Relaxed structures from a DFT study of Ti on S's site in free-standing monolayer 2H-WS2

They can include metastable forms and reference structures, such as a clean host or a free molecule. Learned potentials proposed many of the starting structures, and made any amorphous part.

A slab (S71TiW36, charge -1, net moment 1 μB), relaxed in r2SCAN+rVV10:
108
Lattice="19.0199 0 0 -9.5099 16.4717 0 0 0 19" pbc="T T F"
S 0.003 1.831 7.711
S 3.201 1.819 7.828
S 15.796 1.806 7.795
S -1.583 4.635 7.803
S 1.593 4.608 7.828
S -7.873 15.527 7.805
S 7.88 15.52 7.796
S 6.347 1.834 7.913
S 9.508 1.833 7.931
S 12.669 1.836 7.907
S 4.762 4.579 7.907
S 7.927 4.576 7.936
S 11.092 4.576 7.933
S 14.258 4.578 7.895
S -3.177 7.33 7.906
S 3.179 7.326 7.912
S 6.343 7.321 7.936
S 9.51 7.319 7.942
S 12.678 7.321 7.931
S 0.005 7.352 7.884
S -4.756 10.064 7.927
S -1.586 10.075 7.917
S 1.588 10.073 7.919
S 4.758 10.063 7.931
S 7.925 10.061 7.933
S 11.095 10.061 7.931
S -6.334 12.799 7.905
S -3.162 12.805 7.917
S 0 12.811 7.922
S 3.162 12.801 7.916
S 6.34 12.798 7.907
S 9.509 12.801 7.895
S -4.725 15.543 7.883
S 4.713 15.531 7.866
S -1.577 15.555 7.919
S 1.573 15.554 7.916
W -0.01 0.025 9.28
W -1.568 2.726 9.278
W 1.544 2.722 9.329
W 3.169 0.004 9.396
W 4.733 2.74 9.45
W 14.29 2.737 9.438
W -3.154 5.476 9.436
W 0.005 5.487 9.395
W 3.156 5.476 9.449
W -7.929 13.745 9.434
W 7.932 13.75 9.438
W 6.331 16.463 9.375
W 6.339 -0.001 9.469
W 9.509 -0.001 9.488
W 7.919 2.743 9.493
W 11.101 2.742 9.49
W 6.334 5.486 9.49
W 9.511 5.488 9.502
W 12.689 5.485 9.484
W -4.749 8.232 9.487
W -1.582 8.235 9.465
W 1.585 8.235 9.469
W 4.751 8.232 9.492
W 7.924 8.236 9.502
W 11.097 8.236 9.499
W -6.339 10.986 9.486
W -3.169 10.981 9.485
W 0.001 10.981 9.484
W 3.17 10.981 9.487
W 6.341 10.987 9.489
W 9.51 10.989 9.484
W -4.754 13.728 9.464
W -1.585 13.726 9.484
W 1.585 13.726 9.482
W 4.754 13.727 9.461
W 3.171 16.47 9.461
S 15.981 1.806 10.944
S -1.523 4.476 10.938
S -7.98 15.656 10.938
S 7.971 15.678 10.946
S 3.059 1.821 10.965
S 6.306 1.827 11.033
S 12.719 1.827 11.026
S 1.525 4.486 10.964
S 4.724 4.558 11.026
S 14.301 4.555 11.015
S -3.15 7.29 11.025
S 0 7.287 11.003
S 3.152 7.293 11.034
S -4.753 10.066 11.049
S -1.583 10.056 11.042
S 1.583 10.057 11.044
S -6.357 12.842 11.025
S -3.178 12.817 11.042
S 0.001 12.811 11.047
S 3.179 12.819 11.041
S 6.357 12.846 11.025
S 9.512 12.85 11.015
S -4.785 15.571 11.003
S -1.594 15.559 11.044
S 1.596 15.56 11.041
S 4.783 15.571 10.995
S 9.511 1.827 11.052
S 7.916 4.57 11.058
S 11.109 4.569 11.055
S 6.332 7.315 11.057
S 9.512 7.321 11.064
S 12.692 7.313 11.053
S 4.754 10.068 11.052
S 7.927 10.079 11.054
S 11.095 10.078 11.052
Ti -0.146 1.754 11.289

A slab (S71TiW36, charge -2), relaxed in r2SCAN+rVV10:
108
Lattice="19.0199 0 0 -9.5099 16.4717 0 0 0 19" pbc="T T F"
S 0.004 1.828 7.718
S 3.177 1.827 7.808
S 6.412 1.823 7.832
S 15.83 1.828 7.836
S -1.593 4.59 7.836
S 1.568 4.603 7.807
S 4.771 4.566 7.841
S -7.818 15.543 7.817
S 7.843 15.514 7.758
S 9.534 1.831 7.91
S 12.685 1.837 7.91
S 7.942 4.579 7.901
S 11.104 4.575 7.923
S 14.263 4.574 7.91
S -3.178 7.32 7.911
S 3.172 7.314 7.878
S 6.343 7.32 7.891
S 9.518 7.321 7.918
S 12.684 7.32 7.928
S -0.01 7.352 7.87
S -4.755 10.069 7.928
S -1.597 10.083 7.915
S 1.579 10.071 7.899
S 4.748 10.059 7.897
S 7.92 10.054 7.901
S 11.101 10.065 7.917
S -6.325 12.811 7.903
S -3.181 12.831 7.926
S -0.003 12.81 7.914
S 3.156 12.803 7.898
S 6.326 12.792 7.878
S 9.501 12.796 7.859
S -1.572 15.547 7.903
S 4.718 15.543 7.869
S -4.759 15.579 7.915
S 1.58 15.553 7.907
W 9.502 16.445 9.223
W -1.526 2.701 9.347
W 1.545 2.711 9.341
W 4.794 2.663 9.317
W 6.365 0.042 9.439
W 15.845 0.003 9.38
W -0.013 5.491 9.389
W 3.155 5.453 9.407
W 6.33 5.484 9.433
W 1.587 8.229 9.444
W 4.752 13.721 9.443
W 7.922 13.74 9.406
W 11.07 13.721 9.413
W 3.143 0.128 9.47
W 7.933 2.741 9.453
W 11.107 2.742 9.482
W 14.293 2.738 9.455
W -3.153 5.47 9.452
W 9.514 5.49 9.477
W 12.689 5.486 9.485
W -4.749 8.233 9.487
W -1.586 8.239 9.46
W 4.752 8.224 9.452
W 7.917 8.229 9.469
W 11.095 8.239 9.484
W -6.343 10.995 9.48
W -3.175 10.997 9.486
W 0.001 10.981 9.473
W 3.167 10.976 9.462
W 6.334 10.977 9.457
W 9.497 10.987 9.457
W -1.582 13.729 9.48
W 1.585 13.725 9.471
W -4.771 13.753 9.479
W 0.004 16.469 9.471
W 3.172 16.469 9.46
S 1.533 4.529 10.929
S 4.718 4.465 10.936
S -8.002 15.616 10.943
S 7.968 15.65 10.919
S 6.292 1.84 11.006
S 9.506 1.828 11.036
S 12.713 1.823 11.029
S 15.966 1.805 10.973
S -1.519 4.489 10.964
S 7.904 4.573 11.013
S 11.099 4.572 11.045
S 14.295 4.558 11.027
S -3.149 7.297 11.028
S 0.006 7.296 10.991
S 3.163 7.271 10.991
S 6.32 7.296 11.02
S 9.502 7.322 11.04
S 12.684 7.319 11.047
S 1.589 10.048 11.024
S -4.758 10.074 11.045
S -1.584 10.064 11.035
S 4.752 10.054 11.019
S 7.916 10.069 11.023
S 11.082 10.082 11.034
S -3.183 12.837 11.042
S 0.005 12.81 11.039
S 3.179 12.809 11.023
S 6.354 12.831 10.997
S 9.487 12.835 10.994
S -6.374 12.852 11.02
S -4.775 15.632 11.012
S -1.595 15.572 11.026
S 1.592 15.557 11.032
S 4.783 15.562 10.987
Ti 0.143 1.464 11.267
S 2.566 1.754 11.282

A slab (S71TiW36, charge -2), relaxed in r2SCAN+rVV10:
108
Lattice="19.0199 0 0 -9.5099 16.4717 0 0 0 19" pbc="T T F"
S 0.036 1.81 7.793
S 3.247 1.793 7.845
S 1.574 4.682 7.801
S -7.852 15.511 7.845
S 7.826 15.513 7.8
S 15.859 1.828 7.926
S -1.579 4.569 7.926
S 4.767 4.583 7.943
S -0.015 7.368 7.93
S 3.175 7.351 7.94
S 6.316 12.793 7.94
S 9.51 12.798 7.943
S -4.722 15.538 7.942
S 4.707 15.546 7.93
S 6.359 1.839 7.973
S 9.519 1.835 8
S 12.69 1.838 7.983
S 7.943 4.573 7.985
S 11.11 4.573 8.005
S 14.274 4.571 7.982
S -3.172 7.309 7.983
S 6.345 7.32 7.98
S 9.524 7.313 8.002
S 12.69 7.31 8.005
S -4.755 10.056 8
S -1.593 10.075 7.979
S 1.575 10.085 7.965
S 4.75 10.069 7.962
S 7.929 10.063 7.979
S 11.107 10.053 7.985
S -6.337 12.791 7.972
S -3.176 12.806 7.996
S -0.013 12.819 7.988
S 3.149 12.81 7.965
S -1.583 15.565 7.996
S 1.574 15.56 7.979
W 1.64 2.801 9.291
W 9.488 16.396 9.29
W -1.477 2.683 9.445
W 6.318 0.007 9.538
W 4.732 2.739 9.495
W 14.3 2.739 9.525
W -3.147 5.463 9.525
W 0.02 5.505 9.452
W 3.13 5.501 9.468
W 6.343 5.479 9.529
W -1.583 8.241 9.532
W 1.582 8.243 9.508
W 4.743 8.246 9.526
W 7.926 8.236 9.545
W -0.008 10.982 9.542
W 3.17 10.982 9.529
W 6.326 10.987 9.526
W 9.522 10.985 9.529
W -4.772 13.741 9.538
W 1.581 13.733 9.542
W 4.747 13.726 9.508
W -7.929 13.751 9.494
W 7.896 13.757 9.468
W 6.337 16.447 9.452
W -6.326 16.467 9.456
W 3.167 16.468 9.532
W 9.521 0.003 9.556
W 11.111 2.741 9.561
W 7.926 2.754 9.553
W 9.514 5.481 9.562
W 12.705 5.477 9.563
W -4.743 8.224 9.561
W 11.106 8.238 9.562
W -3.166 10.971 9.556
W 12.673 10.977 9.552
W -1.592 13.731 9.553
S 3.048 1.836 11.028
S 15.975 1.793 11.034
S -1.49 4.486 11.034
S 1.538 4.508 10.991
S 4.71 4.58 11.048
S 9.484 12.85 11.047
S 7.96 15.632 10.991
S -7.989 15.662 11.027
S 6.304 1.844 11.09
S 9.512 1.833 11.118
S 12.723 1.822 11.102
S 14.312 4.548 11.107
S 7.913 4.577 11.115
S 11.11 4.57 11.124
S -3.141 7.288 11.101
S 0.008 7.301 11.064
S 3.152 7.304 11.068
S 6.325 7.316 11.088
S 9.509 7.322 11.114
S 12.693 7.311 11.124
S -4.756 10.064 11.118
S -1.578 10.058 11.111
S 1.586 10.059 11.09
S 4.751 10.069 11.094
S 7.923 10.083 11.088
S 11.088 10.077 11.115
S -6.369 12.836 11.09
S -3.188 12.817 11.106
S -0.002 12.813 11.106
S 3.177 12.814 11.09
S 6.346 12.836 11.068
S -4.789 15.576 11.086
S -1.599 15.57 11.106
S 1.596 15.555 11.111
S 4.776 15.559 11.064
Ti 0.523 1.526 11.207

A slab (S71TiW36, charge -2, net moment 2 μB), relaxed in r2SCAN+rVV10:
108
Lattice="19.0199 0 0 -9.5099 16.4717 0 0 0 19" pbc="T T F"
S 0.004 1.831 7.715
S 3.207 1.816 7.838
S 15.798 1.805 7.808
S -1.587 4.635 7.811
S 1.592 4.612 7.837
S -7.875 15.526 7.814
S 7.88 15.522 7.807
S 6.349 1.835 7.932
S 12.669 1.837 7.925
S 4.763 4.579 7.923
S 14.257 4.579 7.914
S -3.178 7.331 7.922
S 3.179 7.325 7.932
S 0.005 7.354 7.898
S -4.757 10.065 7.947
S -1.587 10.076 7.936
S 1.589 10.072 7.939
S -6.335 12.799 7.923
S -3.162 12.804 7.937
S 0.001 12.812 7.944
S 3.162 12.801 7.937
S 6.342 12.797 7.926
S 9.51 12.802 7.915
S -4.724 15.544 7.9
S 4.713 15.531 7.885
S -1.577 15.556 7.94
S 1.573 15.554 7.937
S 9.51 1.834 7.953
S 7.926 4.577 7.959
S 11.09 4.577 7.954
S 6.343 7.319 7.959
S 9.51 7.32 7.965
S 12.676 7.322 7.951
S 4.759 10.063 7.953
S 7.924 10.06 7.954
S 11.095 10.06 7.951
W -0.007 0.027 9.287
W -1.563 2.728 9.285
W 1.546 2.721 9.33
W 3.164 0.001 9.406
W -3.15 5.476 9.447
W -0.003 5.483 9.404
W -7.927 13.751 9.449
W 6.334 16.465 9.389
W 6.339 0.001 9.485
W 9.509 -0.001 9.506
W 12.683 0 9.477
W 4.733 2.741 9.463
W 7.92 2.742 9.511
W 11.103 2.744 9.507
W 14.294 2.735 9.452
W 3.156 5.472 9.463
W 6.329 5.483 9.509
W 9.511 5.488 9.521
W 12.687 5.486 9.5
W -4.75 8.232 9.503
W -1.582 8.234 9.479
W 1.585 8.233 9.484
W 4.75 8.232 9.511
W 7.924 8.237 9.521
W 11.098 8.237 9.518
W -6.34 10.986 9.504
W -3.171 10.98 9.502
W 0.001 10.979 9.501
W 3.169 10.979 9.506
W 6.344 10.987 9.508
W 9.51 10.988 9.501
W -4.754 13.729 9.48
W -1.585 13.727 9.502
W 1.587 13.727 9.501
W 4.757 13.727 9.478
W 7.931 13.757 9.453
S -1.524 4.472 10.948
S -7.982 15.659 10.949
S 3.054 1.82 10.972
S 6.303 1.827 11.047
S 12.722 1.829 11.04
S 15.988 1.809 10.954
S 1.518 4.478 10.97
S 4.72 4.555 11.04
S 14.306 4.555 11.024
S -3.149 7.287 11.037
S -0.001 7.282 11.014
S 3.149 7.289 11.046
S -6.358 12.845 11.038
S 6.36 12.847 11.04
S 9.512 12.855 11.025
S -4.788 15.575 11.015
S 4.787 15.574 11.007
S 7.975 15.684 10.956
S 9.514 1.828 11.068
S 7.914 4.57 11.073
S 11.11 4.569 11.07
S 6.33 7.312 11.073
S 9.513 7.321 11.08
S 12.692 7.313 11.067
S -4.753 10.066 11.063
S -1.584 10.054 11.055
S 1.583 10.054 11.059
S 4.756 10.069 11.068
S 7.928 10.08 11.071
S 11.095 10.079 11.068
S -3.179 12.816 11.056
S 0.002 12.812 11.061
S 3.18 12.819 11.056
S -1.596 15.559 11.059
S 1.598 15.56 11.056
Ti -0.119 1.768 11.285

A slab (S71TiW36, charge -2), relaxed in HSE06:
108
Lattice="18.9535 0 0 -9.4768 16.4142 0 0 0 19" pbc="T T F"
S -1.562 4.694 7.814
S -7.771 15.45 7.813
S -0.05 1.794 7.862
S 15.723 1.789 7.884
S 7.831 15.457 7.883
S 3.147 1.824 7.953
S 6.311 1.833 8.005
S 9.471 1.831 8.02
S 12.623 1.834 7.997
S 1.573 4.548 7.953
S 4.73 4.554 8.009
S 7.885 4.558 8.025
S 11.043 4.559 8.006
S 14.206 4.568 7.964
S -3.157 7.336 7.955
S 0.021 7.346 7.952
S 3.164 7.283 8.006
S 6.311 7.285 8.025
S 9.468 7.29 8.016
S 12.635 7.299 7.992
S -4.724 10.039 7.977
S 1.597 10.044 8.001
S 4.742 10.021 8.02
S 7.891 10.019 8.006
S 11.059 10.028 7.992
S -1.56 10.057 7.981
S -6.281 12.747 7.954
S 6.32 12.748 7.996
S -3.127 12.77 7.981
S 0.022 12.779 8.005
S 3.171 12.766 8.016
S 9.48 12.754 7.965
S -4.683 15.495 7.953
S -1.559 15.51 8.001
S 1.585 15.512 8.017
S 4.712 15.486 7.97
W 17.3 2.845 9.325
W 9.534 16.292 9.324
W 6.327 -0.001 9.548
W 1.481 2.677 9.475
W 4.705 2.726 9.546
W 14.239 2.733 9.518
W 3.134 5.445 9.546
W -3.117 5.501 9.483
W -0.016 5.496 9.473
W 12.639 5.47 9.541
W -4.724 8.222 9.535
W -1.571 8.225 9.522
W 1.583 8.215 9.548
W -6.297 10.947 9.535
W -3.148 10.949 9.54
W 9.477 10.946 9.541
W -7.85 13.7 9.482
W -4.719 13.676 9.522
W 7.906 13.7 9.517
W -6.304 16.389 9.473
W 6.305 16.406 9.486
W 9.477 0.006 9.572
W 12.658 0.008 9.558
W 7.885 2.734 9.577
W 11.057 2.745 9.569
W 6.3 5.46 9.58
W 9.475 5.467 9.575
W 4.731 8.196 9.577
W 7.893 8.207 9.575
W 11.061 8.209 9.555
W 3.164 10.94 9.572
W 6.327 10.938 9.569
W 0.014 10.95 9.556
W -1.565 13.686 9.556
W 1.593 13.685 9.57
W 4.757 13.692 9.558
S 15.911 1.832 11.039
S -1.543 4.536 11.019
S -7.899 15.546 11.019
S 7.963 15.598 11.039
S 3.042 1.784 11.055
S 6.281 1.816 11.115
S 9.478 1.829 11.13
S 12.671 1.841 11.106
S 1.487 4.477 11.054
S 4.696 4.534 11.119
S 7.888 4.556 11.134
S 11.074 4.567 11.121
S 14.261 4.576 11.059
S -3.139 7.293 11.076
S -0.005 7.285 11.075
S 3.134 7.266 11.115
S 6.311 7.288 11.134
S 9.485 7.3 11.123
S 12.656 7.297 11.096
S -4.726 10.037 11.098
S -1.574 10.031 11.099
S 1.58 10.028 11.12
S 4.743 10.028 11.13
S 7.913 10.042 11.121
S 11.068 10.047 11.096
S -6.31 12.785 11.077
S -3.156 12.771 11.099
S 0.009 12.771 11.118
S 3.18 12.775 11.121
S 6.351 12.787 11.106
S 9.514 12.798 11.058
S -4.749 15.502 11.075
S -1.581 15.503 11.12
S 1.598 15.516 11.121
S 4.77 15.52 11.104
Ti -0.537 1.512 11.187

A slab (S71TiW36, charge +1, net moment 1 μB), relaxed in HSE06:
108
Lattice="18.9535 0 0 -9.4768 16.4142 0 0 0 19" pbc="T T F"
S 0.002 1.822 7.704
S 3.195 1.811 7.794
S 15.803 1.846 7.829
S -1.594 4.54 7.829
S 1.578 4.629 7.768
S -7.87 15.478 7.796
S 7.837 15.469 7.768
S 6.316 1.839 7.882
S 9.476 1.834 7.895
S 12.638 1.837 7.883
S 4.748 4.566 7.861
S 7.902 4.564 7.892
S 11.058 4.563 7.899
S 14.212 4.561 7.886
S -3.169 7.287 7.884
S -0.015 7.322 7.852
S 3.162 7.311 7.863
S 6.32 7.3 7.884
S 9.479 7.294 7.897
S 12.633 7.292 7.9
S -4.748 10.027 7.897
S -1.596 10.039 7.883
S 1.569 10.043 7.872
S 4.733 10.034 7.878
S 7.895 10.027 7.884
S 11.055 10.025 7.894
S -6.333 12.761 7.884
S -3.172 12.769 7.889
S -0.015 12.775 7.884
S 3.143 12.769 7.872
S 6.306 12.756 7.863
S 9.476 12.755 7.863
S -4.734 15.499 7.869
S -1.588 15.512 7.888
S 1.564 15.511 7.882
S 4.708 15.501 7.852
W 18.918 0.004 9.255
W -1.494 2.685 9.348
W 1.56 2.764 9.253
W 3.136 0.014 9.38
W 6.301 0.012 9.439
W 9.468 0.008 9.448
W 12.633 0.007 9.431
W 15.802 0.006 9.37
W 14.24 2.735 9.431
W 4.713 2.751 9.416
W -3.146 5.45 9.432
W -0.002 5.462 9.37
W 3.148 5.468 9.4
W 6.312 5.476 9.44
W -1.587 8.206 9.432
W 1.573 8.21 9.419
W 4.732 8.21 9.435
W 7.894 8.209 9.449
W -3.17 10.946 9.449
W -0.01 10.947 9.438
W 3.151 10.947 9.433
W 6.313 10.947 9.436
W 9.47 10.946 9.442
W -4.757 13.687 9.44
W -1.593 13.686 9.446
W 1.571 13.685 9.438
W 4.732 13.683 9.419
W 7.895 13.69 9.401
W 11.03 13.693 9.418
W 7.89 2.742 9.451
W 11.062 2.739 9.454
W 9.476 5.473 9.457
W 12.641 5.468 9.457
W 11.054 8.207 9.458
W 14.215 8.201 9.455
W 12.626 10.946 9.453
S 15.892 1.805 10.941
S -1.515 4.483 10.941
S 1.529 4.502 10.915
S 7.921 15.574 10.916
S 3.06 1.831 10.962
S 6.285 1.838 10.992
S 9.474 1.828 11.009
S 12.661 1.823 10.997
S 14.238 4.546 11.001
S 4.713 4.568 10.979
S 7.886 4.565 11.009
S 11.06 4.558 11.016
S -3.145 7.273 10.998
S -0.001 7.27 10.962
S 3.142 7.281 10.976
S 6.306 7.299 11
S 9.471 7.298 11.014
S 12.638 7.292 11.016
S -4.744 10.031 11.011
S -1.584 10.027 10.998
S 1.573 10.027 10.989
S 4.73 10.036 10.993
S 7.888 10.039 11.001
S 11.046 10.038 11.011
S -6.346 12.789 10.994
S -3.176 12.777 11.003
S -0.008 12.771 10.998
S 3.159 12.774 10.988
S 6.321 12.788 10.976
S 9.457 12.785 10.98
S -4.777 15.525 10.976
S -1.597 15.513 11.002
S 1.58 15.508 10.997
S 4.759 15.516 10.962
S -7.953 15.586 10.963
Ti 0.569 1.499 11.296

A slab (S71TiW36), relaxed in HSE06:
108
Lattice="18.9535 0 0 -9.4768 16.4142 0 0 0 19" pbc="T T F"
S -0.002 1.823 7.744
S 3.205 1.8 7.859
S 15.747 1.801 7.86
S -1.586 4.61 7.86
S 1.582 4.611 7.859
S -0.002 7.33 7.935
S -7.856 15.471 7.86
S -4.709 15.483 7.936
S 4.706 15.484 7.936
S 7.853 15.472 7.86
S 6.326 1.828 7.961
S 9.475 1.826 7.982
S 12.625 1.828 7.962
S 4.745 4.563 7.952
S 7.899 4.561 7.983
S 11.052 4.561 7.984
S 14.205 4.563 7.953
S -3.17 7.299 7.962
S 3.167 7.3 7.961
S 6.32 7.296 7.983
S 9.475 7.294 7.991
S 12.631 7.296 7.984
S -4.743 10.028 7.982
S -1.584 10.038 7.971
S 1.581 10.038 7.971
S 4.74 10.028 7.982
S 7.896 10.026 7.984
S 11.054 10.026 7.984
S -6.32 12.755 7.962
S -3.155 12.759 7.971
S -0.002 12.766 7.976
S 3.152 12.759 7.971
S 6.317 12.755 7.962
S 9.475 12.756 7.953
S -1.572 15.5 7.971
S 1.569 15.5 7.971
W -0.001 0.036 9.336
W -1.549 2.716 9.337
W 1.547 2.717 9.335
W 3.153 0.001 9.438
W 15.798 0.002 9.439
W -0.002 5.465 9.438
W 6.314 0.001 9.515
W 9.475 0 9.535
W 12.636 0.001 9.515
W 4.714 2.731 9.491
W 7.89 2.734 9.537
W 11.06 2.734 9.537
W 14.237 2.731 9.492
W -3.146 5.452 9.491
W 3.143 5.452 9.491
W 6.31 5.467 9.533
W 9.475 5.469 9.547
W 12.641 5.467 9.534
W -4.737 8.201 9.537
W -1.582 8.203 9.515
W 1.578 8.204 9.514
W 4.734 8.201 9.537
W 7.895 8.206 9.547
W 11.055 8.206 9.547
W -6.322 10.947 9.538
W -3.161 10.941 9.535
W -0.002 10.941 9.532
W 3.158 10.941 9.535
W 6.319 10.947 9.537
W 9.475 10.949 9.534
W -7.907 13.699 9.492
W -4.742 13.678 9.515
W -1.582 13.678 9.532
W 1.579 13.678 9.532
W 4.739 13.679 9.515
W 7.904 13.699 9.492
S 3.043 1.812 10.996
S 15.907 1.812 10.997
S -1.514 4.466 10.996
S 1.511 4.465 10.996
S -0.001 7.259 11.044
S -4.771 15.519 11.045
S 4.768 15.519 11.045
S -7.946 15.606 10.997
S 7.943 15.606 10.997
S 6.281 1.823 11.072
S 9.475 1.823 11.094
S 12.669 1.823 11.072
S 4.707 4.541 11.063
S 14.244 4.541 11.064
S 7.886 4.554 11.098
S 11.064 4.554 11.098
S -3.143 7.263 11.072
S 3.14 7.263 11.072
S 6.308 7.287 11.098
S 9.475 7.294 11.106
S 12.642 7.287 11.098
S -4.74 10.03 11.095
S -1.58 10.019 11.086
S 1.577 10.019 11.086
S 4.737 10.03 11.094
S 7.897 10.04 11.098
S 11.053 10.04 11.098
S -6.337 12.796 11.073
S -3.169 12.772 11.087
S -0.002 12.765 11.091
S 3.166 12.772 11.087
S 6.334 12.796 11.073
S 9.475 12.8 11.065
S -1.591 15.506 11.086
S 1.588 15.506 11.087
Ti 0.002 1.823 11.256

A slab (S71TiW36), relaxed in HSE06:
108
Lattice="18.9535 0 0 -9.4768 16.4142 0 0 0 19" pbc="T T F"
S 0 1.83 7.744
S 3.206 1.808 7.859
S 15.748 1.808 7.859
S -1.584 4.618 7.859
S 1.584 4.618 7.859
S 0 7.338 7.935
S -7.855 15.48 7.861
S -4.707 15.491 7.935
S 4.708 15.491 7.935
S 7.856 15.48 7.861
S 6.327 1.836 7.961
S 9.477 1.834 7.981
S 12.627 1.836 7.961
S 4.747 4.571 7.952
S 7.901 4.569 7.983
S 11.054 4.569 7.983
S 14.207 4.571 7.952
S -3.168 7.307 7.961
S 3.168 7.307 7.961
S 6.321 7.304 7.983
S 9.477 7.302 7.991
S 12.633 7.304 7.983
S -4.741 10.036 7.981
S -1.582 10.046 7.971
S 1.583 10.046 7.97
S 4.742 10.036 7.981
S 7.898 10.034 7.983
S 11.056 10.034 7.984
S -6.318 12.763 7.961
S -3.153 12.767 7.971
S 0 12.773 7.975
S 3.154 12.767 7.971
S 6.319 12.763 7.961
S 9.477 12.764 7.953
S -1.57 15.508 7.97
S 1.571 15.508 7.97
W 0.001 0.045 9.338
W -1.547 2.724 9.335
W 1.548 2.724 9.335
W 3.155 0.009 9.438
W 15.799 0.009 9.438
W 0 5.473 9.437
W 6.316 0.009 9.514
W 9.477 0.008 9.534
W 12.638 0.009 9.514
W 4.716 2.739 9.491
W 7.892 2.742 9.536
W 11.062 2.742 9.536
W 14.238 2.739 9.491
W -3.144 5.46 9.491
W 3.144 5.46 9.491
W 6.312 5.475 9.533
W 9.477 5.477 9.546
W 12.642 5.475 9.533
W -4.735 8.209 9.537
W -1.58 8.211 9.514
W 1.58 8.211 9.514
W 4.735 8.209 9.536
W 7.897 8.215 9.546
W 11.057 8.215 9.546
W -3.159 10.949 9.535
W 0 10.948 9.532
W 3.16 10.949 9.534
W -6.32 10.955 9.537
W 6.321 10.955 9.537
W 9.477 10.957 9.534
W -7.906 13.707 9.492
W -4.74 13.686 9.515
W -1.58 13.686 9.532
W 1.581 13.686 9.532
W 4.741 13.686 9.514
W 7.906 13.707 9.492
S 3.045 1.82 10.995
S 15.909 1.82 10.996
S -1.512 4.473 10.996
S 1.513 4.473 10.996
S 0 7.267 11.044
S -4.768 15.527 11.044
S 4.769 15.527 11.044
S -7.944 15.613 10.997
S 7.945 15.614 10.997
S 6.283 1.831 11.072
S 9.477 1.831 11.094
S 12.671 1.831 11.072
S 4.709 4.549 11.063
S 14.245 4.549 11.063
S 7.888 4.562 11.097
S 11.066 4.562 11.097
S -3.141 7.271 11.072
S 3.142 7.271 11.072
S 6.31 7.296 11.097
S 9.477 7.302 11.105
S 12.644 7.296 11.097
S -4.738 10.038 11.094
S -1.578 10.027 11.086
S 1.579 10.027 11.086
S 4.738 10.038 11.094
S 7.899 10.048 11.098
S 11.055 10.048 11.098
S -6.335 12.804 11.072
S -3.167 12.78 11.086
S 0 12.773 11.09
S 3.168 12.78 11.086
S 6.336 12.804 11.072
S 9.477 12.808 11.064
S -1.589 15.514 11.086
S 1.59 15.514 11.086
Ti 0.002 1.838 11.256

A slab (S71TiW36), relaxed in HSE06:
108
Lattice="18.9535 0 0 -9.4768 16.4142 0 0 0 19" pbc="T T F"
S -0.004 1.821 7.745
S 3.202 1.799 7.858
S 15.744 1.799 7.861
S -1.588 4.608 7.86
S 1.58 4.61 7.858
S -0.004 7.329 7.935
S -7.859 15.47 7.86
S -4.712 15.482 7.935
S 4.704 15.482 7.936
S 7.851 15.471 7.861
S 6.323 1.827 7.96
S 9.473 1.825 7.981
S 12.623 1.827 7.961
S 4.742 4.562 7.951
S 7.896 4.559 7.982
S 11.049 4.559 7.983
S 14.203 4.562 7.952
S -3.172 7.297 7.961
S 3.164 7.298 7.96
S 6.317 7.294 7.983
S 9.473 7.293 7.99
S 12.628 7.294 7.983
S -4.746 10.026 7.981
S -1.587 10.037 7.97
S 1.579 10.037 7.97
S 4.738 10.027 7.981
S 7.894 10.025 7.983
S 11.052 10.025 7.983
S -6.322 12.753 7.961
S -3.158 12.757 7.97
S -0.004 12.764 7.975
S 3.15 12.758 7.971
S 6.314 12.754 7.961
S 9.473 12.755 7.952
S -1.575 15.498 7.97
S 1.567 15.499 7.971
W -0.003 0.035 9.337
W -1.551 2.715 9.337
W 1.544 2.716 9.334
W 3.151 0 9.437
W 15.795 0 9.439
W -0.004 5.464 9.437
W 6.312 -0.001 9.514
W 12.634 -0.001 9.515
W 4.711 2.73 9.49
W 7.888 2.733 9.536
W 11.058 2.733 9.536
W 14.234 2.73 9.491
W -3.149 5.451 9.491
W 3.14 5.451 9.49
W 6.307 5.465 9.532
W 9.473 5.468 9.546
W 12.638 5.465 9.533
W -1.584 8.202 9.514
W 1.576 8.202 9.514
W 4.731 8.2 9.536
W 7.892 8.205 9.546
W 11.053 8.205 9.546
W 14.214 8.2 9.536
W -3.164 10.94 9.534
W -0.004 10.939 9.531
W 3.156 10.94 9.534
W 6.316 10.946 9.536
W 9.473 10.947 9.533
W 12.629 10.945 9.536
W -7.91 13.697 9.491
W -4.745 13.677 9.514
W -1.584 13.677 9.531
W 1.577 13.677 9.532
W 4.737 13.677 9.515
W 7.902 13.698 9.492
W -0.004 16.413 9.534
S 3.041 1.81 10.995
S 15.905 1.81 10.997
S -1.516 4.465 10.996
S 1.509 4.464 10.995
S -0.004 7.257 11.044
S -4.773 15.518 11.044
S 4.765 15.518 11.045
S -7.948 15.604 10.996
S 7.941 15.604 10.997
S 6.279 1.822 11.071
S 9.473 1.821 11.093
S 12.667 1.822 11.072
S 4.704 4.539 11.063
S 14.241 4.54 11.064
S 7.883 4.553 11.097
S 11.062 4.553 11.097
S -3.146 7.262 11.072
S 3.138 7.262 11.071
S 6.305 7.286 11.097
S 9.473 7.292 11.105
S 12.64 7.286 11.097
S -4.742 10.028 11.094
S -1.582 10.018 11.086
S 1.574 10.018 11.086
S 4.734 10.028 11.093
S 7.895 10.039 11.097
S 11.051 10.039 11.097
S -6.34 12.794 11.072
S -3.172 12.77 11.086
S -0.004 12.764 11.09
S 3.164 12.77 11.086
S 6.332 12.794 11.072
S 9.473 12.798 11.064
S -1.593 15.504 11.085
S 1.585 15.504 11.086
Ti 0 1.825 11.255
